Relaxed structures: amorphous Ni50W28B22

A learned potential made each cell by melting and quenching, and DFT then relaxed it at 0 K.

A cell of the glass, with its volume free (22 B, 50 Ni and 28 W atoms), relaxed in r2SCAN:
100
Lattice="10.3322 0 0 0 10.3322 0 0 0 10.3322" pbc="T T T"
W 3.189 10.12 0.146
W 2.842 2.521 0.201
Ni 0.143 3.136 0.338
W 3.793 5.414 0.279
B 6.119 5.758 0.345
W 8.175 4.726 0.401
Ni 0.834 9.3 0.477
W 9.656 7.308 0.63
W 7.756 9.335 0.644
B 4.763 1.315 0.678
W 5.538 3.422 0.901
Ni 2.736 7.607 0.983
Ni 0.897 5.287 1.052
Ni 8.171 2.576 1.434
Ni 1.15 1.126 1.489
W 7.243 7.019 1.845
B 9.808 9.389 1.831
Ni 6.31 1.143 2.002
W 4.907 9.217 1.974
Ni 4.982 6.479 2.094
Ni 1.936 3.378 2.228
B 3.952 3.818 2.546
Ni 2.453 9.56 2.537
Ni 2.817 5.506 2.556
Ni 9.242 5.635 2.631
Ni 8.52 0.506 2.704
W 3.755 1.481 2.689
Ni 6.966 4.452 2.726
W 0.874 7.466 2.676
B 6.943 9.374 2.717
Ni 10.052 3.073 2.792
B 0.899 5.006 3.07
B 1.234 1.851 3.286
Ni 0.329 10.199 3.44
Ni 3.47 7.569 3.488
W 8.718 8.382 3.529
Ni 5.418 2.93 3.902
Ni 6.08 7.883 4.063
W 8.02 2.623 4.18
W 4.688 5.471 4.314
W 6.516 0.359 4.48
Ni 2.229 0.717 4.484
Ni 4.097 9.609 4.503
W 2.757 3.328 4.663
Ni 1.872 5.891 4.69
Ni 7.637 5.91 4.658
W 9.894 4.573 4.832
W 1.631 8.546 4.88
Ni 0.219 1.942 5
Ni 10.014 7.02 5.011
Ni 9.041 10.263 5.193
B 6.376 2.33 5.725
B 6.07 6.65 5.751
W 4.273 1.4 5.862
W 3.818 7.342 6.033
B 3.167 5.048 6.086
Ni 5.237 3.969 6.19
W 7.944 8.001 6.226
Ni 5.708 9.035 6.168
B 1.999 1.811 6.262
B 9.351 2.913 6.259
Ni 7.65 4.008 6.51
Ni 2.411 10.074 6.532
Ni 8.051 1.53 6.628
Ni 0.049 8.734 6.743
W 0.941 3.783 6.855
Ni 9.388 6.048 7.006
Ni 1.61 6.217 6.989
B 7.291 5.918 7.078
B 8.628 9.932 7.146
B 2.044 8.181 7.233
Ni 3.318 3.265 7.33
Ni 6.056 0.754 7.39
W 0.134 0.961 7.511
B 6.482 2.661 7.607
Ni 5.751 7.145 7.683
Ni 4.005 5.476 7.878
W 4.271 9.464 8.105
Ni 2.602 1.3 8.281
B 8.308 5.006 8.314
Ni 7.024 9.213 8.312
B 8.289 0.557 8.633
W 9.075 2.955 8.57
Ni 1.568 9.488 8.632
W 6.168 4.504 8.737
Ni 0.53 7.405 8.716
Ni 3.009 7.374 8.849
Ni 4.814 2.029 8.928
B 1.005 2.577 8.961
Ni 9.363 9.166 8.96
B 4.016 3.824 9.138
Ni 1.976 4.46 9.086
Ni 10.118 5.262 9.198
W 7.809 6.978 9.181
Ni 7.129 1.958 9.63
B 1.202 0.911 9.76
B 1.639 6.341 9.917
Ni 5.741 0.034 9.956
W 5.266 7.809 10.073
Ni 9.473 0.934 10.269

A cell of the glass, with its volume free (22 B, 50 Ni and 28 W atoms), relaxed in r2SCAN:
100
Lattice="10.3296 0 0 0 10.3296 0 0 0 10.3296" pbc="T T T"
B 6.108 0.61 0.1
W 3.723 3.761 0.168
Ni 5.888 5.192 0.22
W 6.811 2.764 0.309
Ni 8.258 6.803 0.335
B 1.009 8.67 0.343
B 9.774 5.336 0.452
Ni 2.962 8.326 0.591
Ni 0.802 6.734 0.791
W 5.371 7.429 0.86
Ni 2.552 1.769 0.981
W 0.597 0.363 1.152
Ni 4.774 9.82 1.194
Ni 9.257 8.925 1.401
Ni 1.191 4.037 1.537
Ni 8.206 4.536 1.529
Ni 9.31 2.378 1.633
W 3.225 5.937 1.618
Ni 4.962 1.813 1.702
B 6.948 6.071 1.884
W 7.027 0.244 2.15
W 5.45 4.359 2.381
Ni 7.288 8.012 2.394
B 3.861 8.246 2.362
Ni 1.328 8.444 2.412
W 9.296 6.61 2.594
W 3.023 0.026 2.92
Ni 9.197 0.537 3.115
W 1.005 2.04 3.244
W 7.406 2.666 3.22
W 3.342 2.979 3.181
Ni 1.199 6.11 3.247
Ni 5.244 6.77 3.294
B 0.75 10.075 3.447
Ni 9.799 4.182 3.489
B 1.52 4.22 3.755
Ni 9.655 8.687 3.943
W 5.58 9.123 3.916
W 7.331 5.408 4.029
Ni 5.201 1.376 4.089
Ni 3.223 5.361 4.141
Ni 3.267 7.807 4.177
B 9.301 2.198 4.325
B 5.76 3.46 4.511
B 5.112 5.132 4.617
Ni 7.685 7.742 4.784
B 3.656 9.709 4.915
B 1.744 6.845 5.005
Ni 1.54 9.098 5.002
W 7.628 0.008 5.146
Ni 9.813 6.329 5.093
Ni 10.281 0.598 5.312
Ni 3.971 3.572 5.541
Ni 8.475 3.786 5.506
Ni 0.431 3.013 5.559
W 2.614 1.177 5.658
Ni 5.635 6.874 5.674
Ni 6.594 2.218 5.943
B 8.643 1.846 5.959
Ni 1.43 5.092 6.019
Ni 5.11 0.128 6.175
Ni 6.208 4.539 6.238
Ni 3.348 6.484 6.449
Ni 9.382 8.646 6.396
B 2.212 3.163 6.608
B 9.793 4.757 6.647
Ni 1.076 7.456 6.741
Ni 3.374 8.855 6.724
W 7.979 6.128 6.786
B 0.757 1.765 7.054
Ni 4.481 2.14 7.243
W 6.943 8.743 7.163
Ni 9.007 0.479 7.447
B 5.033 5.708 7.369
W 1.219 9.928 7.388
B 4.902 7.522 7.453
B 3.575 0.412 7.829
Ni 3.229 4.355 7.803
W 8.462 2.967 7.937
Ni 0.675 3.672 7.909
B 1.974 6.012 7.907
W 6.524 0.946 8.197
Ni 2.468 2.097 8.416
W 5.658 3.815 8.535
W 10.029 6.126 8.494
B 8.226 7.453 8.582
Ni 6.347 6.741 8.767
Ni 1.776 7.812 8.953
W 4.734 9.125 8.966
Ni 0.332 1.423 9.066
W 9.75 8.977 9.12
W 3.875 6.388 9.23
Ni 7.924 4.88 9.323
Ni 4.458 1.417 9.622
Ni 2.352 10.22 9.615
Ni 1.651 5.034 9.688
W 8.499 0.882 10.044
B 1.425 2.994 9.979
Ni 9.799 3.541 10.021
W 7.19 8.959 10.095

A cell of the glass, with its volume free (22 B, 50 Ni and 28 W atoms), relaxed in r2SCAN:
100
Lattice="10.3345 0 0 0 10.3345 0 0 0 10.3345" pbc="T T T"
B 3.285 8.396 0.032
Ni 5.94 0.525 0.416
Ni 6.616 6.817 0.354
B 0.046 0.75 0.721
W 3.75 2.735 0.655
Ni 10.097 2.694 0.712
Ni 4.236 6.869 0.861
Ni 8.16 4.28 0.983
W 5.486 4.764 0.964
Ni 10.149 7.659 1.026
W 0.231 5.146 1.234
Ni 9.097 9.813 1.437
Ni 2.004 0.745 1.722
Ni 2.878 5.073 1.801
W 7.93 1.845 1.866
B 5.748 2.499 1.904
Ni 6.757 8.836 1.92
W 4.23 9.188 1.885
W 8.206 6.687 2.244
W 2.065 7.566 2.164
Ni 1.556 3.045 2.377
B 6.166 0.497 2.469
Ni 4.288 1.19 2.453
B 9.815 3.108 2.61
Ni 10.187 1.102 2.831
Ni 6.935 4.04 2.956
B 0.04 6.802 2.967
Ni 4.57 3.853 3.149
W 5.529 6.602 3.056
Ni 9.751 8.648 3.356
Ni 9.125 4.645 3.485
Ni 7.946 10.305 3.485
Ni 1.162 5.264 3.623
B 2.677 3.968 3.654
B 3.697 7.972 3.831
B 1.474 1.399 3.922
W 2.572 9.889 4.043
B 7.456 5.766 4.191
W 6.052 2.004 4.267
Ni 3.317 2.145 4.292
Ni 8.558 2.304 4.311
W 5.442 9.558 4.281
Ni 7.323 7.977 4.404
W 3.541 5.903 4.555
Ni 9.325 6.566 4.756
W 1.386 7.641 4.794
W 0.454 3.117 4.855
Ni 5.984 4.623 4.965
W 10.231 0.048 5.16
B 5.565 7.187 5.42
Ni 2.673 3.914 5.721
Ni 7.744 0.523 5.761
Ni 0.84 5.428 5.991
Ni 3.822 7.951 6.052
Ni 3.945 0.013 6.165
B 5.783 0.806 6.167
W 8.599 4.222 6.249
W 1.832 1.338 6.273
Ni 7.216 6.356 6.306
Ni 8.998 8.473 6.258
B 2.139 9.295 6.253
W 4.558 2.597 6.487
B 9.812 6.647 6.725
Ni 9.473 1.855 6.819
B 6.284 4.014 6.804
Ni 4.817 5.482 6.78
W 6.413 9.043 6.771
Ni 1.538 7.36 7.3
Ni 0.896 3.459 7.386
B 5.515 7.202 7.509
Ni 0.704 9.66 7.55
W 7.056 2.194 7.755
W 2.654 5.112 7.852
B 8.694 5.904 7.887
Ni 8.644 10.135 7.952
Ni 5.075 0.412 8.154
Ni 3.146 8.852 8.305
Ni 0.265 5.53 8.409
Ni 7.506 7.528 8.366
B 2.294 0.286 8.459
Ni 2.981 2.21 8.485
Ni 4.756 3.852 8.756
W 6.894 5.065 8.755
W 9.939 7.923 8.822
B 6.912 0.006 8.942
W 9.083 3.619 8.942
W 0.566 1.533 8.976
Ni 4.56 6.297 8.999
B 4.936 1.954 9.274
W 5.408 8.609 9.526
B 9.664 10.005 9.746
Ni 8.378 1.22 9.882
Ni 1.657 3.863 9.887
Ni 8.819 6.165 10.024
W 1.933 6.558 10.021
Ni 3.592 0.31 10.082
B 3.499 4.892 10.113
Ni 7.883 8.972 10.079
Ni 6.532 2.798 10.241
W 1.374 9.41 10.291

A cell of the glass, with its volume free (22 B, 50 Ni and 28 W atoms), relaxed in r2SCAN:
100
Lattice="10.3324 0 0 0 10.3324 0 0 0 10.3324" pbc="T T T"
Ni 1.195 1.464 0.082
B 8.077 1.203 0.155
W 10.117 7.697 0.181
B 6.144 6.094 0.347
W 2.207 3.909 0.404
Ni 9.59 10.183 0.424
W 9.491 2.905 0.625
W 2.516 7.837 0.554
B 1.015 5.819 0.839
Ni 7.141 10.051 1.093
W 6.661 2.496 1.491
Ni 7.353 7.623 1.518
Ni 2.311 0.066 1.559
Ni 3.887 2.027 1.631
W 8.903 5.552 1.625
B 0.885 9.06 1.656
W 4.7 9.749 1.688
Ni 4.409 4.364 1.849
W 4.904 7.194 2.001
Ni 2.674 5.822 2.085
Ni 6.547 5.156 2.198
Ni 8.619 1.164 2.294
Ni 0.614 4.442 2.515
W 0.879 1.935 2.591
Ni 9.553 9.397 2.648
W 0.512 7.025 2.726
B 5.582 0.988 3.073
W 2.707 8.374 3.257
B 1.199 10.116 3.274
W 8.523 3.501 3.397
Ni 8.627 7.456 3.478
W 6.941 9.473 3.476
B 7.797 5.638 3.616
B 7.159 1.529 3.719
W 2.693 3.49 3.749
W 3.445 0.706 3.824
W 5.418 3.074 3.813
B 2.319 5.922 3.995
Ni 4.277 5.87 3.965
Ni 6.426 6.995 4.054
W 9.177 0.679 4.629
Ni 4.748 8.665 4.58
Ni 0.33 8.811 4.598
B 1.539 7.23 4.846
Ni 0.109 2.996 4.932
Ni 1.339 0.945 5.028
Ni 0.888 5.176 5.061
Ni 6.682 4.829 5.181
Ni 8.952 5.857 5.173
W 5.714 0.602 5.419
B 4.042 2.348 5.42
Ni 7.359 2.439 5.574
W 8.239 8.539 5.623
B 8.674 4.01 5.737
Ni 4.258 4.357 5.701
Ni 2.476 8.801 5.977
Ni 2.76 6.308 6.151
W 5.219 6.773 6.205
Ni 2.272 3.014 6.282
Ni 3.338 0.779 6.455
W 0.227 7.304 6.619
B 4.459 9.111 6.573
B 0.683 1.709 6.738
Ni 0.077 9.98 6.677
Ni 8.066 0.347 6.859
Ni 9.227 2.535 6.984
B 1.569 4.848 6.954
B 5.679 4.706 7.053
Ni 5.212 2.676 7.207
Ni 7.833 6.603 7.204
Ni 9.837 4.923 7.27
Ni 6.383 8.567 7.401
B 6.603 1.361 7.482
Ni 7.476 4.177 7.459
B 3.135 9.608 7.774
Ni 5.048 0.114 8.014
W 3.605 4.622 8.083
Ni 1.57 0.649 8.196
Ni 3.841 7.689 8.16
W 9.018 8.775 8.256
W 0.965 3.191 8.539
B 9.54 6.586 8.484
Ni 1.477 8.632 8.468
Ni 5.831 6.017 8.609
Ni 9.541 1.17 8.832
B 8.989 3.526 8.786
W 1.606 6.13 8.832
W 3.431 2.045 9.005
Ni 7.288 2.364 9.064
Ni 7.247 10.295 9.068
Ni 7.861 6.813 9.659
Ni 3.332 9.882 9.732
Ni 9.921 5.108 9.771
W 5.617 8.354 9.92
W 5.196 3.714 9.964
Ni 7.531 4.499 10.099
Ni 5.372 1.035 10.192
Ni 3.993 5.965 10.231
B 1.188 9.705 10.203
B 8.006 8.749 10.283

A cell of the glass, with its volume free (22 B, 50 Ni and 28 W atoms), relaxed in r2SCAN:
100
Lattice="10.3207 0 0 0 10.3207 0 0 0 10.3207" pbc="T T T"
Ni 3.505 1.905 0.025
W 1.209 0.37 0.058
Ni 6.749 2.38 0.268
Ni 7.486 9.426 0.31
B 3.71 10.223 0.298
B 8.459 3.725 0.514
Ni 6.893 5.075 0.467
Ni 4.865 3.786 0.646
B 5.66 8.579 0.755
B 2.632 7.329 0.875
Ni 0.889 6.116 0.967
W 4.661 6.31 1.001
Ni 2.593 4.338 1.053
W 9.306 7.731 1.193
Ni 0.21 3.633 1.285
Ni 5.485 0.299 1.359
B 7.455 0.851 1.448
B 1.974 2.321 1.375
Ni 9.307 0 1.604
Ni 6.998 7.304 1.56
Ni 1.329 8.705 1.605
Ni 3.975 8.679 1.941
Ni 2.867 0.48 2.004
Ni 8.649 5.193 2.011
Ni 8.655 2.302 2.142
Ni 6.663 3.648 2.429
B 6.633 5.61 2.461
W 4.309 2.308 2.569
B 1.124 4.934 2.592
W 0.627 1.288 2.889
Ni 4.475 4.747 2.994
W 2.621 6.623 2.99
W 7.191 9.301 3.048
Ni 5.35 7.023 3.249
Ni 6.633 1.378 3.307
Ni 2.18 3.399 3.264
Ni 10.243 6.339 3.293
W 9.986 8.799 3.528
Ni 10.072 3.747 3.579
Ni 2.165 9.325 3.689
Ni 7.88 6.942 3.801
Ni 4.763 10.109 3.805
B 3.908 8.227 3.986
B 5.754 3.088 4.112
Ni 8.73 0.523 4.322
Ni 2.824 1.205 4.468
B 4.987 1.594 4.699
W 6.412 5.09 4.695
W 8.173 2.863 4.789
Ni 1.4 5.191 4.925
B 9.481 7.092 5.066
Ni 1.156 7.633 5.095
Ni 0.608 0.186 5.271
W 3.752 3.547 5.34
Ni 9.056 5.154 5.251
W 3.938 6.23 5.261
W 5.88 8.22 5.342
W 1.038 2.697 5.494
Ni 8.339 8.688 5.464
Ni 6.478 0.342 5.585
W 3.141 9.109 5.937
Ni 6.084 2.759 6.129
B 9.474 1.643 6.166
B 2.202 0.845 6.45
Ni 4.346 1.185 6.557
B 7.59 4.218 6.553
B 1.549 4.565 6.842
W 7.648 6.579 6.946
Ni 5.694 4.99 6.964
Ni 2.263 6.762 7.037
Ni 8.927 10.287 6.957
B 5.068 9.678 7.064
W 10.234 6.456 7.16
W 0.795 9.088 7.321
W 9.625 3.693 7.366
Ni 6.909 9.047 7.515
Ni 3.483 4.879 7.584
W 4.832 7.358 7.624
Ni 0.472 1.241 7.785
Ni 7.408 1.622 7.838
W 2.501 2.669 7.783
B 2.791 8.174 8.2
W 3.049 0.018 8.439
W 5.11 2.838 8.467
Ni 8.911 8.262 8.595
Ni 7.401 3.99 8.668
B 8.047 10.159 8.757
Ni 1.177 4.904 8.874
W 5.606 0.235 9.159
Ni 5.19 5.294 9.173
W 6.723 7.255 9.398
B 3.361 4.1 9.519
Ni 2.976 6.273 9.482
W 0.984 7.929 9.541
B 9.751 3.725 9.6
W 9.116 5.84 9.598
W 9.055 1.591 9.795
Ni 1.157 2.674 9.763
Ni 3.984 8.368 9.885
B 9.551 9.637 9.935

A cell of the glass, with its volume free (22 B, 50 Ni and 28 W atoms), relaxed in r2SCAN:
100
Lattice="10.3289 0 0 0 10.3289 0 0 0 10.3289" pbc="T T T"
W 1.673 3.356 0.081
Ni 3.764 8.324 0.197
B 9.712 3.483 0.295
W 7.865 7.107 0.295
B 1.668 9.056 0.324
W 8.647 10.276 0.403
W 0.318 5.585 0.533
Ni 6.268 1.264 0.605
Ni 8.055 4.593 0.617
Ni 10.156 8.054 0.657
Ni 4.098 0.275 0.776
Ni 2.944 5.757 0.773
Ni 6.226 9.008 0.763
Ni 10.144 1.784 1.128
W 4.248 2.882 1.234
B 6.537 3.263 1.363
B 4.437 7.131 1.525
B 2.52 9.962 1.733
Ni 5.143 5.001 1.801
Ni 2.088 1.672 2.026
Ni 2.006 7.93 2.036
Ni 0.456 9.907 1.978
Ni 6.285 7.093 2.346
Ni 7.949 2.12 2.36
Ni 9.83 3.882 2.356
Ni 8.972 6.153 2.368
W 8.367 8.616 2.519
Ni 2.615 4.043 2.609
Ni 4.237 8.925 2.563
B 8.957 0.399 2.663
B 0.135 7.73 2.727
B 5.949 2.278 2.788
Ni 1.088 5.798 2.844
Ni 7.209 4.375 2.927
Ni 4.201 1.195 3.003
W 6.391 10.262 3.06
W 3.666 6.388 3.396
W 0.124 1.847 3.706
B 5.816 5.632 3.693
Ni 2.085 10.297 3.705
B 1.011 3.916 3.804
B 8.579 3.36 3.965
Ni 4.74 3.877 3.954
B 2.904 8.472 4.022
B 9.453 7.302 4.124
Ni 10.085 9.511 4.341
Ni 7.54 6.391 4.375
Ni 5.587 7.991 4.513
Ni 9.746 5.093 4.585
Ni 1.177 7.395 4.588
W 2.677 2.346 4.679
W 8.201 0.993 4.84
Ni 5.49 1.766 4.89
Ni 7.747 8.736 4.93
Ni 4.211 9.892 4.857
W 2.398 5.005 5.235
Ni 6.981 4.026 5.356
B 0.775 3.404 5.522
Ni 3.443 7.57 5.7
Ni 9.147 3.149 5.924
W 5.146 5.811 5.882
W 1.798 9.447 6.086
B 7.319 6.101 6.27
W 9.263 7.245 6.349
W 0.405 1.21 6.354
B 6.859 2.213 6.36
W 6.323 10.24 6.37
Ni 9.113 9.659 6.546
W 4.655 3.438 6.69
W 3.592 1.011 6.819
Ni 0.255 5.01 6.835
B 8.613 4.957 6.773
Ni 6.358 7.814 6.926
B 4.168 9.06 6.908
B 3.209 5.265 7.237
W 1.496 7.16 7.23
W 1.946 3.161 7.496
Ni 8.348 1.269 7.604
Ni 7.49 3.537 7.744
B 1.713 0.891 8.214
Ni 5.988 1.781 8.168
W 4.122 7.172 8.234
W 7.168 5.838 8.449
W 7.986 8.865 8.643
W 0.268 9.372 8.591
Ni 2.79 9.469 8.575
Ni 9.509 4.352 8.834
Ni 1.658 5.268 8.775
Ni 9.76 6.841 8.842
W 5.294 9.745 8.834
Ni 0.058 1.868 8.926
W 4.067 4.513 9.099
B 6.115 7.736 9.121
B 7.184 0.618 9.199
W 3.786 1.851 9.25
Ni 1.743 7.417 9.662
Ni 6.163 3.641 9.792
Ni 8.218 2.34 9.886
Ni 1.703 0.623 10.271
Ni 5.4 6.338 10.317
